Relaxed structures from a DFT study of Os on Hf's site in HfO2 (P21/c)

They can include metastable forms and reference structures, such as a clean host or a free molecule. Learned potentials proposed many of the starting structures, and made any amorphous part.

A periodic cell (Hf47O96Os, charge +1, net moment 3 μB), relaxed in r2SCAN:
144
Lattice="-4.2421 10.3633 -5.2226 4.2421 10.3633 5.2226 11.0983 -5.1817 -5.2226" pbc="T T T"
Hf 7.761 7.559 -8.927
O 6.077 6.482 -7.945
O 6.663 3.974 -7.734
O 6.578 9.035 -7.632
O 8.484 1.736 -7.017
O 3.387 6.902 -7.028
O 8.471 6.907 -7.048
Os 5.002 7.9 -6.943
Hf 5.094 2.828 -6.752
Hf -0.025 7.989 -6.738
Hf 7.309 0.231 -6.315
Hf 2.161 5.356 -6.285
Hf 7.3 5.431 -6.304
Hf 2.223 10.556 -6.329
Hf 7.298 10.568 -6.267
O 4.024 9.354 -6.078
O 9.022 -0.871 -6.007
O 3.918 4.347 -6.04
O 9.014 4.336 -6.04
O -1.193 9.496 -6.035
O 9.038 9.5 -6.032
O 5.706 6.704 -5.424
O 0.653 11.674 -5.355
O 10.854 -3.841 -5.322
O 10.839 1.333 -5.323
O 5.747 1.36 -5.332
O 0.613 6.515 -5.333
O 10.838 6.52 -5.342
O 5.735 11.723 -5.327
O 10.866 11.699 -5.34
O 6.213 3.897 -5.11
O 1.13 9.024 -5.118
O 6.363 9.188 -4.943
O 2.975 11.194 -4.472
O 8.045 0.857 -4.405
O 2.925 6.052 -4.422
O 7.999 6.051 -4.415
O -2.175 11.233 -4.413
O 8.095 11.284 -4.416
Hf 9.747 15.322 -4.159
Hf 9.778 -0.175 -4.137
Hf 4.635 4.973 -4.128
Hf 9.752 4.973 -4.14
Hf -0.45 10.144 -4.138
Hf 4.708 10.119 -4.11
Hf 9.786 10.163 -4.14
Hf 6.869 2.387 -3.7
Hf 11.997 2.375 -3.687
Hf 1.763 7.561 -3.695
Hf 6.875 7.614 -3.703
Hf 11.984 7.56 -3.701
Hf 1.775 12.705 -3.724
Hf 6.874 12.74 -3.696
Hf 11.991 12.748 -3.704
O 8.572 -1.738 -3.405
O 3.486 3.468 -3.42
O 8.593 3.452 -3.43
O -1.628 8.642 -3.422
O 3.486 8.64 -3.416
O 8.624 8.644 -3.417
O -1.651 13.839 -3.419
O 3.485 13.793 -3.433
O 8.583 13.843 -3.413
O 5.31 6.436 -2.754
O 5.315 1.242 -2.717
O 10.432 1.232 -2.714
O 0.183 6.442 -2.714
O 10.408 6.441 -2.728
O 0.188 11.621 -2.739
O 5.315 11.602 -2.715
O 10.418 11.646 -2.723
O 5.326 16.785 -2.717
O 5.817 -1.28 -2.503
O 0.676 3.924 -2.481
O 5.799 3.915 -2.497
O 10.897 3.925 -2.5
O 0.681 9.109 -2.499
O 10.921 9.126 -2.499
O 0.683 14.278 -2.509
O 5.777 14.275 -2.489
O 5.782 9.095 -2.444
O 2.505 1.725 -1.798
O 7.641 1.685 -1.823
O 12.727 1.727 -1.798
O 2.501 6.898 -1.806
O 7.611 6.924 -1.794
O 12.722 6.907 -1.8
O 2.509 12.058 -1.829
O 7.614 12.108 -1.787
O 2.509 17.265 -1.803
Hf -0.902 2.809 -1.513
Hf 4.23 2.804 -1.517
Hf 9.341 2.807 -1.522
Hf -0.895 8.001 -1.52
Hf 4.215 7.99 -1.51
Hf 9.33 8.003 -1.536
Hf -0.888 13.178 -1.528
Hf 4.21 13.156 -1.521
Hf 1.322 0.215 -1.089
Hf 1.33 5.402 -1.082
Hf 6.444 5.406 -1.104
Hf 11.54 5.399 -1.098
Hf 1.319 10.576 -1.084
Hf 6.439 10.589 -1.073
Hf 1.329 15.756 -1.094
O 3.047 4.31 -0.809
O 8.157 4.305 -0.816
O 13.262 4.318 -0.81
O 3.037 9.488 -0.796
O 8.17 9.521 -0.812
O 3.05 14.669 -0.807
O 4.874 6.511 -0.122
O 9.957 6.518 -0.117
O 4.865 11.708 -0.1
O 5.359 3.831 0.11
O 10.472 3.861 0.118
O 0.227 9.031 0.115
O 5.355 9.034 0.132
O 10.472 9.03 0.108
O 0.253 14.211 0.105
O 5.367 14.221 0.121
O 0.236 19.395 0.109
O 0.238 3.863 0.154
O 7.176 6.036 0.811
O 2.073 6.057 0.805
O 12.277 6.072 0.805
O 2.063 11.24 0.804
O 7.177 11.233 0.827
O 2.063 16.413 0.813
Hf 8.883 4.943 1.086
Hf 3.798 4.964 1.083
Hf 3.784 10.148 1.096
Hf 8.895 10.156 1.089
Hf 3.776 15.335 1.102
Hf 11.033 7.537 1.472
Hf 6.007 7.556 1.523
Hf 5.997 12.739 1.54
O 2.607 8.647 1.809
O 7.745 8.628 1.796
O 2.609 13.824 1.813
O 4.436 6.437 2.494
O 4.428 11.62 2.511
O 4.926 9.105 2.729
Hf 3.348 7.981 3.699

A periodic cell (Hf47O96Os, net moment 2 μB), relaxed in r2SCAN:
144
Lattice="-4.2421 10.3633 -5.2226 4.2421 10.3633 5.2226 11.0983 -5.1817 -5.2226" pbc="T T T"
Hf 7.714 7.51 -8.911
O 6.145 6.356 -7.962
O 6.659 9.081 -7.721
O 6.791 3.8 -7.582
O 8.523 1.681 -7.029
O 3.354 6.917 -7.02
O 8.465 6.894 -7.023
Hf 5.131 2.849 -6.749
Hf -0.024 7.986 -6.745
Hf 5.091 7.965 -6.748
Hf 7.308 0.221 -6.312
Hf 2.199 5.397 -6.31
Hf 7.299 5.363 -6.32
Hf 2.203 10.575 -6.303
Hf 7.305 10.57 -6.313
O 9.02 -0.883 -6.026
O 3.919 4.322 -6.027
O 9.054 4.315 -6.029
O -1.209 9.489 -6.033
O 3.926 9.493 -6.031
O 9.031 9.497 -6.037
O 10.785 -3.859 -5.338
O 10.855 1.32 -5.335
O 5.748 1.352 -5.336
O 0.622 6.518 -5.336
O 5.737 6.516 -5.332
O 10.85 6.515 -5.335
O 0.625 11.694 -5.332
O 5.751 11.71 -5.334
O 10.858 11.711 -5.33
O 6.216 3.862 -5.066
O 1.111 9.029 -5.111
O 6.236 9.03 -5.108
O 8.05 0.859 -4.407
O 2.932 6.049 -4.41
O 8.048 6.038 -4.406
O -2.185 11.227 -4.427
O 2.94 11.227 -4.409
O 8.065 11.242 -4.425
Os 9.693 15.402 -4.326
Hf 9.772 -0.23 -4.137
Hf 4.651 4.966 -4.12
Hf 9.765 4.957 -4.144
Hf -0.46 10.141 -4.134
Hf 9.777 10.144 -4.133
Hf 4.669 10.15 -4.132
Hf 6.871 2.37 -3.695
Hf 11.988 2.365 -3.702
Hf 6.876 7.548 -3.705
Hf 1.765 7.558 -3.696
Hf 11.981 7.552 -3.705
Hf 1.758 12.733 -3.695
Hf 6.921 12.768 -3.717
Hf 11.967 12.76 -3.672
O 8.682 13.892 -3.465
O 8.591 -1.728 -3.418
O 8.6 3.444 -3.423
O 3.475 3.459 -3.41
O -1.621 8.63 -3.424
O 3.489 8.641 -3.419
O 8.596 8.64 -3.425
O -1.649 13.803 -3.422
O 3.483 13.82 -3.425
O 10.417 1.243 -2.724
O 5.3 1.253 -2.72
O 0.201 6.436 -2.726
O 5.304 6.44 -2.719
O 10.401 6.436 -2.725
O 0.184 11.614 -2.724
O 5.324 11.638 -2.737
O 10.416 11.598 -2.721
O 5.291 16.805 -2.726
O 5.795 -1.256 -2.497
O 0.673 3.925 -2.502
O 5.789 3.923 -2.479
O 10.907 3.925 -2.501
O 0.687 9.107 -2.499
O 5.798 9.118 -2.496
O 10.91 9.095 -2.495
O 0.672 14.282 -2.494
O 5.804 14.296 -2.507
O 2.494 1.718 -1.801
O 7.612 1.726 -1.792
O 12.725 1.719 -1.803
O 2.506 6.905 -1.796
O 7.61 6.914 -1.794
O 12.72 6.888 -1.809
O 2.504 12.086 -1.801
O 7.642 12.116 -1.842
O 2.497 17.271 -1.804
Hf -0.908 2.814 -1.538
Hf 4.219 2.803 -1.516
Hf 9.332 2.803 -1.523
Hf -0.885 7.98 -1.526
Hf 4.228 7.994 -1.519
Hf 9.326 8.003 -1.524
Hf -0.908 13.164 -1.53
Hf 4.229 13.171 -1.53
Hf 1.32 0.211 -1.083
Hf 1.328 5.392 -1.089
Hf 6.435 5.4 -1.083
Hf 11.499 5.411 -1.114
Hf 1.324 10.578 -1.087
Hf 6.45 10.609 -1.108
Hf 1.328 15.761 -1.08
O 3.047 4.311 -0.805
O 8.168 4.323 -0.813
O 13.236 4.292 -0.811
O 3.048 9.496 -0.806
O 8.164 9.52 -0.823
O 3.05 14.681 -0.818
O 4.865 6.517 -0.106
O 9.99 6.527 -0.109
O 4.867 11.7 -0.12
O 0.242 3.817 0.106
O 5.357 3.845 0.122
O 10.478 3.866 0.109
O 0.257 9.019 0.114
O 5.364 9.037 0.116
O 10.46 9.038 0.116
O 0.241 14.21 0.112
O 5.358 14.211 0.108
O 0.196 19.436 0.157
O 2.063 6.04 0.814
O 7.179 6.048 0.814
O 12.299 6.08 0.806
O 2.065 11.227 0.81
O 7.184 11.251 0.791
O 2.062 16.411 0.81
Hf 3.777 4.948 1.097
Hf 8.897 4.965 1.094
Hf 3.786 10.143 1.089
Hf 8.894 10.159 1.084
Hf 3.779 15.338 1.084
Hf 6 7.556 1.522
Hf 11.101 7.583 1.539
Hf 5.997 12.742 1.523
O 2.609 8.638 1.813
O 7.723 8.646 1.796
O 2.603 13.819 1.795
O 4.424 6.433 2.504
O 4.431 11.614 2.499
O 4.922 9.094 2.744
Hf 3.353 7.963 3.703

A periodic cell (Hf47O96Os, charge -1, net moment 1 μB), relaxed in r2SCAN:
144
Lattice="-4.2421 10.3633 -5.2226 4.2421 10.3633 5.2226 11.0983 -5.1817 -5.2226" pbc="T T T"
Hf 7.729 7.502 -8.89
O 6.044 6.559 -8.076
O 6.672 3.97 -7.738
O 6.667 9.129 -7.718
O 8.485 1.731 -7.023
O 3.355 6.919 -7.015
O 8.454 6.87 -7.008
Hf 5.13 2.858 -6.753
Hf 5.127 7.953 -6.756
Hf -0.023 7.986 -6.748
Hf 7.311 0.227 -6.311
Hf 2.2 5.404 -6.306
Hf 2.208 10.569 -6.305
Hf 7.308 10.585 -6.312
Os 7.346 5.319 -6.115
O 9.034 -0.864 -6.036
O 3.911 4.315 -6.022
O 9.079 4.307 -6.039
O -1.185 9.498 -6.04
O 3.925 9.493 -6.03
O 9.033 9.513 -6.029
O 10.868 -3.865 -5.372
O 5.737 1.334 -5.336
O 10.86 1.332 -5.334
O 0.621 6.517 -5.335
O 5.69 6.503 -5.319
O 10.863 6.51 -5.328
O 0.63 11.699 -5.334
O 5.739 11.701 -5.335
O 10.846 11.707 -5.333
O 6.247 3.808 -5.097
O 1.121 9.025 -5.108
O 6.239 9.028 -5.115
O 8.06 0.876 -4.418
O 2.928 6.035 -4.398
O 8.084 6.088 -4.4
O -2.169 11.219 -4.428
O 2.934 11.224 -4.401
O 8.05 11.236 -4.408
Hf 9.776 -0.228 -4.128
Hf 4.678 4.974 -4.147
Hf 9.798 4.958 -4.138
Hf -0.455 10.144 -4.133
Hf 4.658 10.144 -4.143
Hf 9.775 10.155 -4.132
Hf 9.785 15.358 -4.12
Hf 6.882 2.361 -3.694
Hf 11.994 2.368 -3.699
Hf 1.763 7.552 -3.696
Hf 6.867 7.567 -3.714
Hf 11.99 7.56 -3.701
Hf 1.754 12.74 -3.693
Hf 6.887 12.744 -3.692
Hf 11.982 12.768 -3.692
O 8.559 -1.684 -3.413
O 3.489 3.457 -3.421
O 8.593 3.472 -3.415
O -1.608 8.62 -3.436
O 3.489 8.629 -3.422
O 8.594 8.651 -3.419
O -1.645 13.805 -3.404
O 3.483 13.82 -3.424
O 8.594 13.842 -3.42
O 5.308 1.255 -2.722
O 10.413 1.267 -2.726
O 0.194 6.428 -2.724
O 5.302 6.444 -2.718
O 10.419 6.442 -2.725
O 0.194 11.612 -2.723
O 5.307 11.626 -2.727
O 10.418 11.635 -2.723
O 5.294 16.802 -2.725
O 5.783 -1.253 -2.497
O 0.685 3.923 -2.496
O 5.798 3.931 -2.494
O 10.914 3.929 -2.502
O 0.697 9.104 -2.499
O 5.798 9.114 -2.503
O 10.909 9.115 -2.496
O 0.672 14.279 -2.494
O 5.795 14.296 -2.497
O 2.509 1.725 -1.809
O 7.621 1.724 -1.792
O 12.724 1.736 -1.795
O 2.499 6.908 -1.786
O 7.613 6.91 -1.807
O 12.728 6.915 -1.799
O 2.504 12.091 -1.797
O 7.629 12.101 -1.801
O 2.492 17.268 -1.799
Hf -0.883 2.808 -1.519
Hf 4.228 2.809 -1.526
Hf 9.339 2.813 -1.523
Hf -0.886 7.988 -1.527
Hf 4.227 7.989 -1.521
Hf 9.334 7.994 -1.526
Hf -0.956 13.131 -1.518
Hf 4.224 13.176 -1.525
Hf 1.333 0.217 -1.101
Hf 1.325 5.389 -1.08
Hf 6.438 5.404 -1.088
Hf 11.555 5.406 -1.084
Hf 1.326 10.581 -1.092
Hf 6.45 10.596 -1.098
Hf 1.309 15.754 -1.084
O 3.047 4.308 -0.8
O 8.159 4.319 -0.81
O 13.274 4.325 -0.815
O 3.054 9.505 -0.818
O 8.16 9.5 -0.812
O 3.043 14.683 -0.815
O 4.863 6.514 -0.107
O 9.966 6.52 -0.117
O 4.873 11.701 -0.122
O 0.24 3.831 0.119
O 5.36 3.847 0.117
O 10.471 3.849 0.111
O 0.267 9.025 0.117
O 5.363 9.027 0.107
O 10.469 9.032 0.112
O 0.238 14.208 0.121
O 5.352 14.212 0.113
O 0.25 19.396 0.1
O 2.062 6.032 0.825
O 7.176 6.046 0.812
O 12.268 6.047 0.806
O 2.07 11.229 0.813
O 7.178 11.228 0.809
O 2.054 16.409 0.815
Hf 3.781 4.944 1.106
Hf 8.902 4.968 1.087
Hf 3.793 10.148 1.081
Hf 8.901 10.149 1.086
Hf 3.777 15.334 1.086
Hf 5.998 7.551 1.524
Hf 11.117 7.563 1.528
Hf 6.01 12.745 1.519
O 2.62 8.634 1.793
O 7.722 8.634 1.794
O 2.617 13.817 1.798
O 4.425 6.432 2.502
O 4.439 11.621 2.483
O 4.926 9.106 2.717
Hf 3.35 8 3.705
